Relaxed structures from a DFT study of these cases:
- the reaction Al* + 3 F* + 2 pyridine(g) → AlF3(py)2(g) (py = pyridine) at the added Al atom (originally bonded to 5 F) on α-AlF3(01-12) with one added AlF3 unit
- the added Al atom (originally bonded to 5 F) carrying 1 py (py = pyridine) on α-AlF3(01-12) with one added AlF3 unit
- the reaction Al* + 3 F* → AlF3(g) at the added Al atom (originally bonded to 5 F) on α-AlF3(01-12) with one added AlF3 unit
- the etch reaction AlF3(s) + 2 pyridine(g) → AlF3(py)2(g) (py = pyridine) of bulk AlF3 (R-3c)
- the added Al atom (originally bonded to 5 F) carrying 2 py (py = pyridine) on α-AlF3(01-12) with one added AlF3 unit
- the reaction Al(py)2* + 3 F* → AlF3(py)2(g) (py = pyridine) at the added Al atom (originally bonded to 5 F) on α-AlF3(01-12) with one added AlF3 unit
- the reaction Al(py)* + pyridine(g) → Al(py)2* (py = pyridine) at the added Al atom (originally bonded to 5 F) on α-AlF3(01-12) with one added AlF3 unit

They can include metastable forms and reference structures, such as a clean host or a free molecule. Learned potentials proposed many of the starting structures, and made any amorphous part.

A slab (Al49C10F147H10N2), relaxed in r2SCAN+rVV10 with the first 56 atoms held:
218
Lattice="13.872 0 0 0.5614 13.8607 0 0 0 32.5" pbc="T T F"
F 6.68 0.451 6
F 13.616 0.451 6.001
F 3.353 3.916 6
F 10.285 3.914 6.001
F 6.958 7.379 6.001
F 13.898 7.383 6
F 3.633 10.847 6
F 10.57 10.849 6.001
F 1.965 0.369 7.363
F 8.901 0.369 7.363
F 3.991 1.794 7.396
F 10.927 1.794 7.397
F 5.574 3.834 7.363
F 12.509 3.834 7.362
F 0.663 5.26 7.395
F 7.6 5.259 7.396
F 2.246 7.3 7.363
F 9.181 7.299 7.362
F 4.272 8.725 7.396
F 11.207 8.725 7.395
F 5.854 10.765 7.363
F 12.791 10.765 7.363
F 0.944 12.19 7.396
F 7.88 12.19 7.396
Al 0.153 0.141 7.579
Al 7.089 0.141 7.579
Al 3.762 3.606 7.579
Al 10.697 3.606 7.58
Al 0.434 7.072 7.579
Al 7.37 7.071 7.579
Al 4.042 10.536 7.579
Al 10.978 10.537 7.579
Al 3.605 0.18 7.966
Al 10.541 0.18 7.967
Al 0.277 3.646 7.966
Al 7.214 3.645 7.967
Al 3.886 7.111 7.966
Al 10.822 7.111 7.965
Al 0.559 10.576 7.966
Al 7.494 10.576 7.966
F 6.93 1.913 8.076
F 13.866 1.913 8.076
F 2.002 3.298 8.083
F 8.938 3.297 8.086
F 3.603 5.378 8.076
F 10.539 5.378 8.075
F 5.611 6.763 8.085
F 12.546 6.763 8.082
F 7.211 8.843 8.075
F 14.147 8.843 8.077
F 2.283 10.227 8.084
F 9.219 10.228 8.083
F 3.883 12.308 8.076
F 10.819 12.308 8.077
F 5.891 13.693 8.084
F 12.827 13.693 8.084
F 11.08 3.344 9.419
F 0.813 6.802 9.417
F 7.751 6.808 9.423
F 4.423 10.25 9.417
F 11.35 10.271 9.424
F 8.04 13.727 9.414
F 4.132 3.356 9.452
F 1.065 13.76 9.469
F 3.283 0.62 9.598
F 10.245 0.608 9.619
F 6.898 4.083 9.61
F 13.847 4.056 9.617
F 3.574 7.519 9.621
F 10.503 7.538 9.615
F 7.177 11.005 9.614
F 14.116 10.989 9.616
F 5.468 0.595 10.835
F 4.568 12.391 10.824
F 0.668 2.009 10.949
F 7.615 2.019 10.86
F 2.141 4.062 10.914
F 9.067 4.077 10.854
F 4.28 5.476 10.938
F 11.207 5.494 10.885
F 5.737 7.525 10.876
F 12.667 7.539 10.878
F 0.945 8.938 10.867
F 7.882 8.956 10.882
F 2.413 10.979 10.878
F 9.34 10.999 10.881
F 11.487 12.416 10.891
F 12.396 0.605 10.958
Al 7.212 0.284 11.122
Al 10.817 3.749 11.131
Al 0.551 7.206 11.13
Al 7.487 7.212 11.133
Al 4.16 10.666 11.127
Al 11.097 10.678 11.138
Al 3.886 3.729 11.206
Al 0.279 0.268 11.252
Al 3.748 0.261 11.295
Al 0.418 3.744 11.349
Al 7.358 3.749 11.332
Al 7.628 10.686 11.346
Al 10.681 0.29 11.36
Al 4.022 7.205 11.358
Al 10.957 7.22 11.351
Al 0.695 10.665 11.354
F 3.51 2.009 11.617
F 10.415 2.057 11.615
F 5.623 3.404 11.611
F 12.525 3.437 11.61
F 7.11 5.513 11.619
F 14.027 5.518 11.588
F 2.268 6.893 11.623
F 9.202 6.899 11.621
F 3.781 8.972 11.616
F 10.699 8.98 11.616
F 12.805 10.339 11.611
F 5.878 10.355 11.616
F 7.38 12.45 11.616
F 14.313 12.407 11.623
F 2.584 13.772 11.594
F 9.48 13.824 11.605
F 6.9 0.764 12.869
F 10.49 4.227 12.866
F 7.175 7.707 12.868
F 14.112 7.665 12.869
F 3.865 11.135 12.878
F 10.767 11.136 12.877
F 0.04 0.644 12.991
F 7.795 3.455 13.043
F 3.631 4.152 12.956
F 4.791 13.747 12.976
F 11.006 0.014 13.083
F 0.799 3.545 13.052
F 4.423 6.98 13.085
F 11.337 6.961 13.083
F 1.092 10.34 13.06
F 8 10.431 13.082
F 2.203 0.674 14.238
F 4.324 2.07 14.209
F 5.787 4.123 14.328
F 7.906 5.639 14.33
F 1.232 12.467 14.338
F 11.191 2.173 14.437
F 12.645 4.181 14.413
F 0.949 5.63 14.437
F 12.926 11.04 14.379
F 8.132 12.566 14.446
Al 7.309 0.453 14.514
F 9.043 0.661 14.46
Al 10.92 3.905 14.504
Al 0.654 7.356 14.512
Al 7.593 7.368 14.504
F 2.406 7.583 14.462
F 9.332 7.605 14.456
F 4.546 9.083 14.493
F 11.471 9.089 14.46
Al 4.241 10.827 14.532
Al 11.196 10.832 14.521
F 5.991 11.05 14.472
Al 3.875 0.393 14.687
Al 4.055 3.8 14.674
Al 0.459 0.362 14.808
Al 7.502 3.906 14.837
Al 10.843 0.406 14.912
Al 0.552 3.855 14.867
Al 4.167 7.307 14.913
Al 11.1 7.341 14.927
Al 0.823 10.819 14.895
Al 7.765 10.81 14.913
F 0.164 2.136 15.001
F 5.664 0.118 15.085
F 12.565 0.06 15.062
F 2.334 3.509 15.054
F 9.288 3.579 15.096
F 3.868 5.529 15.105
F 10.762 5.546 15.139
F 5.986 7.02 15.111
F 12.896 7.029 15.11
F 0.521 8.992 15.115
F 7.448 9.013 15.135
F 2.64 10.499 15.136
F 9.557 10.499 15.098
F 4.141 12.505 15.128
F 7.172 2.098 15.154
F 11.036 12.46 15.155
F 0.967 0.171 16.396
F 3.644 0.938 16.365
F 4.457 3.289 16.382
F 7.247 4.407 16.424
F 10.515 0.821 16.508
F 0.294 4.279 16.476
F 3.912 7.648 16.54
F 10.817 7.724 16.529
F 0.472 11.119 16.493
F 7.504 11.219 16.521
H 3.983 5.121 17.636
Al 3.904 2.095 17.693
H 5.959 13.604 17.835
C 6.173 0.471 18.038
N 5.777 1.761 18.125
H 8.319 12.916 18.076
C 7.491 0.098 18.192
C 3.071 4.884 18.164
N 2.784 3.577 18.342
C 6.687 2.701 18.419
H 2.537 6.917 18.441
C 8.435 1.078 18.493
H 6.335 3.722 18.458
H 9.479 0.817 18.594
C 8.019 2.393 18.624
C 2.248 5.891 18.622
H 8.716 3.189 18.843
F 3.329 1.044 18.865
C 1.641 3.248 18.981
H 1.455 2.189 19.091
C 1.072 5.548 19.276
C 0.77 4.207 19.454
H 0.397 6.317 19.63
H 13.728 3.894 19.939

A slab (Al49C10F147H10N2), relaxed in r2SCAN+rVV10 with the first 56 atoms held:
218
Lattice="13.872 0 0 0.5614 13.8607 0 0 0 32.5" pbc="T T F"
F 6.68 0.451 6
F 13.616 0.451 6.001
F 3.353 3.916 6
F 10.285 3.914 6.001
F 6.958 7.379 6.001
F 13.898 7.383 6
F 3.633 10.847 6
F 10.57 10.849 6.001
F 1.965 0.369 7.363
F 8.901 0.369 7.363
F 3.991 1.794 7.396
F 10.927 1.794 7.397
F 5.574 3.834 7.363
F 12.509 3.834 7.362
F 0.663 5.26 7.395
F 7.6 5.259 7.396
F 2.246 7.3 7.363
F 9.181 7.299 7.362
F 4.272 8.725 7.396
F 11.207 8.725 7.395
F 5.854 10.765 7.363
F 12.791 10.765 7.363
F 0.944 12.19 7.396
F 7.88 12.19 7.396
Al 0.153 0.141 7.579
Al 7.089 0.141 7.579
Al 3.762 3.606 7.579
Al 10.697 3.606 7.58
Al 0.434 7.072 7.579
Al 7.37 7.071 7.579
Al 4.042 10.536 7.579
Al 10.978 10.537 7.579
Al 3.605 0.18 7.966
Al 10.541 0.18 7.967
Al 0.277 3.646 7.966
Al 7.214 3.645 7.967
Al 3.886 7.111 7.966
Al 10.822 7.111 7.965
Al 0.559 10.576 7.966
Al 7.494 10.576 7.966
F 6.93 1.913 8.076
F 13.866 1.913 8.076
F 2.002 3.298 8.083
F 8.938 3.297 8.086
F 3.603 5.378 8.076
F 10.539 5.378 8.075
F 5.611 6.763 8.085
F 12.546 6.763 8.082
F 7.211 8.843 8.075
F 14.147 8.843 8.077
F 2.283 10.227 8.084
F 9.219 10.228 8.083
F 3.883 12.308 8.076
F 10.819 12.308 8.077
F 5.891 13.693 8.084
F 12.827 13.693 8.084
F 11.076 3.344 9.421
F 4.131 3.354 9.448
F 0.813 6.799 9.414
F 7.749 6.807 9.425
F 4.424 10.252 9.416
F 11.351 10.271 9.424
F 8.04 13.729 9.415
F 1.068 13.758 9.467
F 3.288 0.618 9.601
F 10.251 0.607 9.621
F 6.905 4.075 9.615
F 13.845 4.06 9.615
F 3.571 7.525 9.618
F 10.498 7.538 9.613
F 7.178 11 9.615
F 14.113 10.994 9.615
F 5.471 0.597 10.842
F 4.571 12.394 10.827
F 0.669 2.012 10.939
F 7.619 2.018 10.874
F 2.137 4.06 10.918
F 9.068 4.077 10.871
F 4.274 5.478 10.925
F 11.204 5.491 10.884
F 5.734 7.527 10.876
F 12.663 7.535 10.866
F 0.943 8.939 10.857
F 7.878 8.95 10.889
F 2.411 10.981 10.873
F 9.341 10.996 10.88
F 11.492 12.414 10.889
F 12.401 0.604 10.964
Al 7.216 0.281 11.126
Al 10.815 3.746 11.135
Al 0.547 7.208 11.123
Al 7.484 7.208 11.138
Al 4.159 10.669 11.126
Al 11.097 10.678 11.138
Al 0.286 0.269 11.243
Al 3.887 3.73 11.196
Al 3.754 0.263 11.304
Al 0.413 3.745 11.344
Al 7.359 3.747 11.349
Al 10.953 7.219 11.347
Al 7.628 10.682 11.348
Al 10.684 0.287 11.363
Al 4.019 7.208 11.352
Al 0.694 10.666 11.35
F 3.51 2.013 11.618
F 10.416 2.054 11.616
F 5.619 3.405 11.612
F 12.524 3.435 11.606
F 7.104 5.511 11.621
F 14.026 5.518 11.589
F 2.263 6.896 11.618
F 9.2 6.896 11.619
F 3.777 8.975 11.614
F 10.701 8.979 11.615
F 12.807 10.341 11.611
F 5.876 10.355 11.616
F 7.381 12.445 11.614
F 14.318 12.411 11.626
F 2.588 13.775 11.597
F 9.485 13.817 11.602
F 6.913 0.751 12.87
F 3.63 4.163 12.941
F 10.51 4.223 12.876
F 7.17 7.679 12.879
F 14.093 7.676 12.857
F 3.853 11.146 12.871
F 10.774 11.139 12.879
F 0.061 0.67 12.984
F 4.794 13.759 12.989
F 11.005 0.011 13.085
F 0.763 3.536 13.057
F 7.783 3.478 13.066
F 4.423 6.979 13.075
F 11.335 6.957 13.076
F 1.086 10.324 13.056
F 8.008 10.414 13.077
F 4.341 2.083 14.226
F 2.229 0.684 14.262
F 1.234 12.456 14.285
F 11.19 2.167 14.427
F 5.777 4.141 14.352
F 0.931 5.633 14.428
F 7.887 5.632 14.433
F 2.391 7.591 14.409
F 9.321 7.6 14.441
F 11.463 9.085 14.441
F 12.929 11.027 14.406
F 5.993 11.054 14.428
F 8.151 12.55 14.42
Al 7.32 0.433 14.516
F 9.054 0.649 14.492
Al 10.903 3.896 14.522
F 12.641 4.161 14.501
Al 0.642 7.366 14.495
Al 7.578 7.362 14.523
F 4.541 9.092 14.474
Al 4.249 10.838 14.519
Al 11.191 10.829 14.524
Al 4.051 3.82 14.648
Al 3.909 0.401 14.72
Al 0.475 0.348 14.768
Al 10.853 0.403 14.925
Al 0.551 3.857 14.866
Al 7.484 3.88 14.899
Al 4.147 7.321 14.895
Al 11.086 7.341 14.913
Al 0.831 10.818 14.887
Al 7.762 10.807 14.907
F 12.585 0.057 15.036
F 2.328 3.509 15.014
F 5.683 0.092 15.088
F 0.195 2.126 15.056
F 7.16 2.075 15.129
F 9.281 3.569 15.116
F 3.833 5.545 15.089
F 10.751 5.548 15.13
F 5.956 7.036 15.121
F 12.889 7.034 15.095
F 0.526 8.993 15.128
F 7.442 9.008 15.137
F 2.646 10.506 15.128
F 9.557 10.496 15.105
F 4.146 12.507 15.142
F 11.05 12.456 15.162
F 0.982 0.066 16.346
F 3.725 0.957 16.403
F 4.356 3.345 16.386
F 10.585 0.826 16.525
F 0.4 4.305 16.497
F 7.199 4.28 16.498
F 3.833 7.682 16.509
F 10.818 7.727 16.515
F 0.52 11.142 16.495
F 7.461 11.214 16.499
H 2.691 4.98 17.367
Al 3.9 2.238 17.705
H 1.038 3.129 18.108
C 3.15 5.029 18.346
N 2.26 1.488 18.46
F 5.157 1.545 18.533
C 1.066 2.105 18.458
H 2.68 7.082 18.651
C 2.327 0.197 18.843
C 13.777 1.452 18.823
H 12.832 1.974 18.76
N 3.737 3.907 18.799
H 3.871 13.602 18.806
C 3.132 6.2 19.08
C 13.846 0.124 19.211
C 1.771 13.353 19.237
H 1.866 12.312 19.511
H 13.508 13.44 19.467
C 4.324 3.922 20.009
H 4.804 3 20.309
C 3.738 6.214 20.327
C 4.34 5.055 20.799
H 3.751 7.121 20.918
H 4.834 5.027 21.76

A slab (Al49C10F147H10N2), relaxed in r2SCAN+rVV10 with the first 56 atoms held:
218
Lattice="13.872 0 0 0.5614 13.8607 0 0 0 32.5" pbc="T T F"
F 6.68 0.451 6
F 13.616 0.451 6.001
F 3.353 3.916 6
F 10.285 3.914 6.001
F 6.958 7.379 6.001
F 13.898 7.383 6
F 3.633 10.847 6
F 10.57 10.849 6.001
F 1.965 0.369 7.363
F 8.901 0.369 7.363
F 3.991 1.794 7.396
F 10.927 1.794 7.397
F 5.574 3.834 7.363
F 12.509 3.834 7.362
F 0.663 5.26 7.395
F 7.6 5.259 7.396
F 2.246 7.3 7.363
F 9.181 7.299 7.362
F 4.272 8.725 7.396
F 11.207 8.725 7.395
F 5.854 10.765 7.363
F 12.791 10.765 7.363
F 0.944 12.19 7.396
F 7.88 12.19 7.396
Al 0.153 0.141 7.579
Al 7.089 0.141 7.579
Al 3.762 3.606 7.579
Al 10.697 3.606 7.58
Al 0.434 7.072 7.579
Al 7.37 7.071 7.579
Al 4.042 10.536 7.579
Al 10.978 10.537 7.579
Al 3.605 0.18 7.966
Al 10.541 0.18 7.967
Al 0.277 3.646 7.966
Al 7.214 3.645 7.967
Al 3.886 7.111 7.966
Al 10.822 7.111 7.965
Al 0.559 10.576 7.966
Al 7.494 10.576 7.966
F 6.93 1.913 8.076
F 13.866 1.913 8.076
F 2.002 3.298 8.083
F 8.938 3.297 8.086
F 3.603 5.378 8.076
F 10.539 5.378 8.075
F 5.611 6.763 8.085
F 12.546 6.763 8.082
F 7.211 8.843 8.075
F 14.147 8.843 8.077
F 2.283 10.227 8.084
F 9.219 10.228 8.083
F 3.883 12.308 8.076
F 10.819 12.308 8.077
F 5.891 13.693 8.084
F 12.827 13.693 8.084
F 11.075 3.342 9.42
F 0.81 6.805 9.417
F 7.752 6.809 9.423
F 4.427 10.251 9.408
F 11.352 10.271 9.424
F 8.046 13.726 9.415
F 4.119 3.361 9.467
F 1.072 13.752 9.46
F 3.273 0.625 9.594
F 10.245 0.602 9.622
F 6.913 4.071 9.616
F 13.859 4.059 9.619
F 3.568 7.522 9.616
F 10.501 7.54 9.613
F 7.176 11.001 9.615
F 14.106 10.998 9.613
F 5.471 0.592 10.82
F 4.562 12.395 10.811
F 12.4 0.599 10.945
F 0.669 2.007 10.941
F 7.626 2.011 10.878
F 9.071 4.073 10.87
F 4.275 5.477 10.939
F 11.206 5.491 10.882
F 5.736 7.53 10.866
F 12.664 7.54 10.869
F 0.941 8.946 10.866
F 7.878 8.953 10.892
F 2.406 10.986 10.859
F 9.339 10.995 10.884
F 11.491 12.413 10.892
F 2.139 4.06 10.952
Al 7.215 0.282 11.123
Al 10.816 3.746 11.136
Al 0.546 7.208 11.131
Al 7.483 7.206 11.137
Al 4.156 10.668 11.112
Al 11.096 10.676 11.137
Al 0.282 0.271 11.223
Al 3.891 3.733 11.244
Al 3.752 0.268 11.281
Al 4.019 7.206 11.347
Al 10.955 7.217 11.348
Al 0.693 10.669 11.341
Al 7.625 10.682 11.348
Al 10.684 0.286 11.365
Al 0.416 3.747 11.358
Al 7.362 3.744 11.356
F 3.511 2.002 11.625
F 10.421 2.048 11.62
F 5.63 3.391 11.608
F 12.524 3.429 11.595
F 7.108 5.511 11.622
F 14.021 5.521 11.596
F 2.26 6.901 11.618
F 9.201 6.898 11.617
F 3.771 8.979 11.596
F 10.702 8.981 11.616
F 12.809 10.347 11.618
F 5.872 10.362 11.616
F 7.381 12.445 11.613
F 14.32 12.414 11.627
F 2.581 13.776 11.596
F 9.486 13.815 11.617
F 6.882 0.739 12.87
F 10.513 4.217 12.874
F 7.175 7.685 12.875
F 14.092 7.689 12.865
F 3.844 11.146 12.852
F 10.77 11.141 12.876
F 13.891 0.657 12.977
F 3.67 4.134 12.985
F 4.803 13.757 12.96
F 11.046 0.005 13.089
F 0.743 3.517 13.065
F 7.794 3.466 13.065
F 4.428 6.995 13.057
F 11.339 6.96 13.076
F 1.098 10.362 13.06
F 7.993 10.428 13.087
F 2.189 0.67 14.217
F 4.324 2.066 14.275
F 5.805 4.159 14.345
F 9.047 0.631 14.432
F 11.206 2.151 14.432
F 0.93 5.642 14.42
F 7.908 5.634 14.44
F 2.383 7.633 14.407
F 9.326 7.612 14.427
F 4.547 9.092 14.398
F 11.469 9.093 14.443
F 12.936 11.038 14.394
F 1.244 12.489 14.371
Al 7.307 0.441 14.512
Al 10.914 3.891 14.522
F 12.642 4.148 14.457
Al 0.645 7.362 14.504
Al 7.585 7.356 14.517
Al 4.243 10.813 14.493
Al 11.192 10.828 14.517
F 5.987 11.055 14.475
F 8.12 12.555 14.462
Al 0.457 0.384 14.723
Al 3.895 0.408 14.656
Al 4.063 3.842 14.784
Al 10.846 0.405 14.92
Al 0.562 3.871 14.894
Al 7.48 3.884 14.909
Al 4.148 7.327 14.876
Al 11.087 7.336 14.915
Al 0.825 10.802 14.87
Al 7.762 10.8 14.918
F 2.303 3.512 14.995
F 4.109 12.502 15.043
F 5.654 0.1 15.123
F 12.611 0.066 15.116
F 0.205 2.104 15.074
F 7.168 2.062 15.15
F 9.293 3.551 15.092
F 10.756 5.547 15.129
F 3.799 5.605 15.051
F 5.964 7.042 15.104
F 12.887 7.047 15.103
F 0.511 9.006 15.132
F 7.449 9.007 15.145
F 2.643 10.501 15.137
F 9.556 10.509 15.104
F 11.066 12.454 15.152
F 1.111 0.148 16.407
F 3.494 0.746 16.375
F 4.408 3.474 16.393
F 10.505 0.801 16.507
F 0.301 4.289 16.494
F 7.295 4.259 16.527
F 10.798 7.747 16.509
F 3.89 7.793 16.472
F 0.516 11.174 16.479
F 7.469 11.191 16.529
H 5.107 1.797 17.409
H 5.323 12.539 17.509
Al 2.356 0.422 17.721
C 4.536 11.874 17.846
H 5.772 10.147 17.855
C 4.779 10.533 18.045
N 3.316 12.419 18.052
C 4.96 1.737 18.473
C 3.737 9.721 18.493
C 2.31 11.634 18.478
H 3.899 8.662 18.636
H 1.352 12.117 18.608
C 2.491 10.283 18.713
F 1.17 0.832 18.816
N 3.8 1.204 18.903
H 6.797 2.709 18.921
H 1.649 9.687 19.036
C 5.905 2.26 19.338
C 3.565 1.173 20.232
H 2.61 0.765 20.53
C 5.664 2.213 20.7
C 4.474 1.654 21.152
H 6.386 2.613 21.401
H 4.239 1.6 22.206

A slab (Al49C10F147H10N2), relaxed in r2SCAN+rVV10 with the first 56 atoms held:
218
Lattice="13.872 0 0 0.5614 13.8607 0 0 0 32.5" pbc="T T F"
F 6.68 0.451 6
F 13.616 0.451 6.001
F 3.353 3.916 6
F 10.285 3.914 6.001
F 6.958 7.379 6.001
F 13.898 7.383 6
F 3.633 10.847 6
F 10.57 10.849 6.001
F 1.965 0.369 7.363
F 8.901 0.369 7.363
F 3.991 1.794 7.396
F 10.927 1.794 7.397
F 5.574 3.834 7.363
F 12.509 3.834 7.362
F 0.663 5.26 7.395
F 7.6 5.259 7.396
F 2.246 7.3 7.363
F 9.181 7.299 7.362
F 4.272 8.725 7.396
F 11.207 8.725 7.395
F 5.854 10.765 7.363
F 12.791 10.765 7.363
F 0.944 12.19 7.396
F 7.88 12.19 7.396
Al 0.153 0.141 7.579
Al 7.089 0.141 7.579
Al 3.762 3.606 7.579
Al 10.697 3.606 7.58
Al 0.434 7.072 7.579
Al 7.37 7.071 7.579
Al 4.042 10.536 7.579
Al 10.978 10.537 7.579
Al 3.605 0.18 7.966
Al 10.541 0.18 7.967
Al 0.277 3.646 7.966
Al 7.214 3.645 7.967
Al 3.886 7.111 7.966
Al 10.822 7.111 7.965
Al 0.559 10.576 7.966
Al 7.494 10.576 7.966
F 6.93 1.913 8.076
F 13.866 1.913 8.076
F 2.002 3.298 8.083
F 8.938 3.297 8.086
F 3.603 5.378 8.076
F 10.539 5.378 8.075
F 5.611 6.763 8.085
F 12.546 6.763 8.082
F 7.211 8.843 8.075
F 14.147 8.843 8.077
F 2.283 10.227 8.084
F 9.219 10.228 8.083
F 3.883 12.308 8.076
F 10.819 12.308 8.077
F 5.891 13.693 8.084
F 12.827 13.693 8.084
F 4.147 3.33 9.421
F 11.068 3.34 9.421
F 7.753 6.804 9.418
F 4.434 10.261 9.412
F 11.35 10.277 9.426
F 1.08 13.747 9.449
F 8.04 13.733 9.419
F 0.785 6.833 9.472
F 3.277 0.625 9.599
F 10.237 0.602 9.62
F 6.889 4.071 9.614
F 13.83 4.054 9.611
F 3.581 7.534 9.613
F 10.53 7.538 9.619
F 7.178 11.009 9.614
F 14.113 10.978 9.618
F 5.464 0.603 10.834
F 4.57 12.409 10.848
F 12.395 0.604 10.934
F 0.666 2 10.907
F 7.6 2.02 10.889
F 2.136 4.049 10.859
F 9.051 4.065 10.866
F 4.293 5.467 10.882
F 11.203 5.484 10.888
F 5.745 7.532 10.857
F 0.953 8.939 10.942
F 7.882 8.958 10.881
F 2.416 10.987 10.852
F 9.338 11.006 10.883
F 11.485 12.419 10.895
F 12.677 7.54 10.965
Al 7.21 0.282 11.126
Al 3.876 3.738 11.134
Al 10.81 3.747 11.135
Al 7.49 7.213 11.128
Al 4.157 10.665 11.117
Al 11.097 10.676 11.143
Al 0.278 0.268 11.203
Al 3.747 0.279 11.294
Al 0.41 3.738 11.336
Al 7.344 3.754 11.345
Al 0.56 7.203 11.262
Al 4.03 7.203 11.341
Al 7.629 10.684 11.346
Al 10.681 0.288 11.362
Al 10.963 7.217 11.364
Al 0.698 10.665 11.353
F 3.509 2.031 11.617
F 10.411 2.049 11.613
F 5.596 3.417 11.617
F 12.52 3.414 11.602
F 7.099 5.515 11.619
F 14.03 5.483 11.612
F 2.303 6.854 11.611
F 9.198 6.892 11.597
F 3.789 8.972 11.611
F 10.69 8.985 11.617
F 5.877 10.363 11.613
F 12.807 10.358 11.623
F 14.32 12.423 11.602
F 7.375 12.45 11.617
F 2.583 13.795 11.609
F 9.477 13.826 11.62
F 3.857 11.154 12.85
F 6.871 0.748 12.876
F 3.573 4.167 12.892
F 10.445 4.204 12.864
F 7.188 7.688 12.867
F 10.766 11.149 12.878
F 4.23 0.016 13.006
F 13.895 0.659 12.956
F 0.843 3.451 13.023
F 4.485 6.92 13.04
F 0.335 7.597 13.001
F 11.039 0.026 13.089
F 7.706 3.476 13.08
F 11.287 6.939 13.084
F 1.122 10.442 13.058
F 7.998 10.428 13.083
F 2.194 0.707 14.285
F 12.621 4.156 14.259
F 0.963 5.556 14.314
F 2.487 7.649 14.315
F 9.039 0.655 14.427
F 7.865 5.608 14.432
F 9.321 7.577 14.442
F 4.608 9.087 14.351
F 11.464 9.102 14.438
F 12.931 11.096 14.403
F 1.272 12.524 14.397
Al 7.309 0.436 14.511
F 11.191 2.168 14.461
Al 10.903 3.905 14.503
F 5.697 4.1 14.465
Al 7.593 7.357 14.51
Al 4.255 10.795 14.485
Al 11.201 10.831 14.519
F 5.998 11.067 14.473
F 8.119 12.561 14.453
F 4.258 2.148 14.559
Al 3.94 3.917 14.556
Al 0.429 0.401 14.696
Al 3.879 0.378 14.74
Al 0.494 3.91 14.806
Al 0.751 7.301 14.83
Al 4.155 7.362 14.85
Al 10.829 0.408 14.924
Al 7.481 3.874 14.905
Al 11.119 7.333 14.924
Al 0.83 10.804 14.877
Al 7.772 10.796 14.916
F 0.202 2.133 14.993
F 4.11 12.484 15.028
F 5.651 0.121 15.128
F 12.595 0.087 15.103
F 2.327 3.569 15.145
F 9.265 3.558 15.092
F 3.832 5.573 15.11
F 5.975 7.016 15.077
F 12.849 7.008 15.054
F 7.446 9.006 15.142
F 0.485 9.078 15.051
F 2.671 10.484 15.134
F 9.556 10.512 15.104
F 11.039 12.469 15.143
F 7.153 2.064 15.15
F 10.757 5.52 15.159
F 1.001 0.272 16.433
F 13.939 4.205 16.402
F 1.194 7.006 16.429
F 3.519 0.597 16.473
F 10.489 0.803 16.51
F 7.185 4.247 16.515
F 10.769 7.749 16.505
F 4.037 7.795 16.472
F 0.563 11.241 16.479
F 7.481 11.212 16.52
H 4.751 2.181 17.575
H 5.271 4.581 17.593
H 5.335 12.779 17.627
Al 2.155 0.55 17.744
C 3.978 2.906 17.791
C 4.258 4.254 17.802
H 5.853 10.4 17.903
C 4.565 12.087 17.942
N 2.737 2.418 18.045
H 3.388 6.224 17.972
C 3.221 5.157 18.056
C 4.845 10.745 18.092
N 3.333 12.596 18.163
C 1.762 3.293 18.356
C 1.967 4.664 18.355
H 1.128 5.324 18.512
C 3.818 9.882 18.469
C 2.347 11.758 18.545
H 0.792 2.865 18.567
H 4.003 8.822 18.552
C 2.554 10.4 18.694
H 1.378 12.206 18.705
H 1.718 9.765 18.949
F 1.059 0.614 19.006

A molecule (AlC10F3H10N2), relaxed in r2SCAN+rVV10:
26
AlC10F3H10N2
Al 0.02 0.014 0.011
F 0.283 -1.131 -1.201
F -1.579 0.244 0.501
F 1.295 0.888 0.703
N -0.192 1.494 -1.421
C -0.743 1.199 -2.604
C -0.99 2.165 -3.565
C -0.654 3.483 -3.291
C -0.08 3.787 -2.065
C 0.135 2.764 -1.157
H -0.969 0.153 -2.762
H -1.434 1.882 -4.51
H -0.833 4.261 -4.023
H 0.201 4.8 -1.81
H 0.591 2.934 -0.19
N 0.261 -1.446 1.459
C 1.453 -1.673 2.023
C 1.66 -2.702 2.926
C 0.594 -3.525 3.258
C -0.643 -3.287 2.674
C -0.768 -2.238 1.78
H 2.24 -0.988 1.733
H 2.641 -2.848 3.359
H 0.723 -4.337 3.962
H -1.503 -3.901 2.907
H -1.708 -1.993 1.302
